Relaxed point defects in HfNiSb (Pnma)

Each is one defect in a periodic cell, named by the atoms that it adds and removes. Nearby atoms may have rearranged, and its site needn't be the most stable one. Unless it was free, the lattice is the bulk crystal's, which may come from another functional.

One interstitial O atom (Hf8Ni8OSb8), relaxed in r2SCAN with the lattice free:
25
Lattice="0 -7.7826 -0.0001 6.7913 19.4566 0.0121 0.013 -19.4567 8.1251" pbc="T T T"
Sb 4.63 6.788 0.629
Sb 4.583 10.679 0.699
Ni 1.987 -0.995 0.85
Ni 1.955 2.897 0.785
Hf 6.754 8.718 1.275
Hf 6.754 12.641 1.275
Hf 3.359 -2.916 2.676
Hf 3.359 0.926 2.676
Ni 5.232 2.897 3.146
Ni 5.579 6.788 3.134
Sb 0.969 -8.777 3.198
Sb 1.271 -4.886 3.237
O 3.664 -0.995 3.44
Ni 1.412 -14.669 4.826
Ni 1.412 -10.669 4.826
Sb 5.581 -2.992 4.831
Sb 5.581 1.002 4.831
Hf 3.366 -4.886 5.36
Hf 3.367 -8.777 5.466
Hf 6.744 -0.995 6.722
Hf 6.801 2.896 6.732
Ni 4.751 -10.706 7.205
Ni 4.751 -6.849 7.205
Sb 2.121 -18.541 7.305
Sb 2.121 -14.579 7.306
